Relaxed surfaces of SbSnSm2 (R-3m)

Miller indices refer to the conventional cell with roughly a = 4.5 Å, c = 21.9 Å. A slab's termination, or an adsorbate's site, needn't be the most stable one. Unless it was free, the lattice is the bulk crystal's, which may come from another functional.

A (10-17) slab (12 Sb, 24 Sm and 12 Sn atoms), relaxed in r2SCAN with the first 22 atoms held:
48
Lattice="4.3487 0 0 0 23.3541 0 0 0 30.3406" pbc="T T F"
Sm 0 3.838 12.024
Sm 2.174 15.515 12.024
Sn 2.174 1.587 12.69
Sn 0 13.264 12.69
Sm 2.174 11.014 13.356
Sm 0 22.691 13.356
Sb 0 8.843 13.93
Sb 2.174 20.52 13.93
Sm 2.174 6.672 14.505
Sm 0 18.349 14.505
Sn 0 4.421 15.17
Sn 2.174 16.098 15.17
Sm 2.174 2.171 15.836
Sm 0 13.848 15.836
Sb 0 0 16.41
Sb 2.174 11.677 16.41
Sm 0 9.506 16.985
Sm 2.174 21.183 16.985
Sn 2.174 7.256 17.65
Sn 0 18.933 17.65
Sm 0 5.005 18.316
Sm 2.174 16.682 18.316
Sn 0 8.52 7.891
Sm 2.174 5.675 8.556
Sm 0 16.289 8.69
Sb 0 3.436 8.783
Sb 2.174 14.301 8.858
Sn 2.174 9.814 9.463
Sm 2.174 1.221 9.594
Sm 0 12.183 9.724
Sn 0 22.245 10.05
Sm 2.174 20.069 10.913
Sm 0 8.046 11.077
Sb 0 17.757 11.283
Sb 2.174 5.955 11.532
Sb 0 14.565 18.809
Sb 2.174 2.763 19.058
Sm 2.174 12.474 19.264
Sm 0 0.451 19.428
Sn 2.174 21.629 20.291
Sm 2.174 8.337 20.617
Sm 0 19.298 20.746
Sn 0 10.705 20.877
Sb 0 6.219 21.482
Sb 2.174 17.084 21.557
Sm 2.174 4.231 21.651
Sm 0 14.845 21.784
Sn 2.174 12 22.45
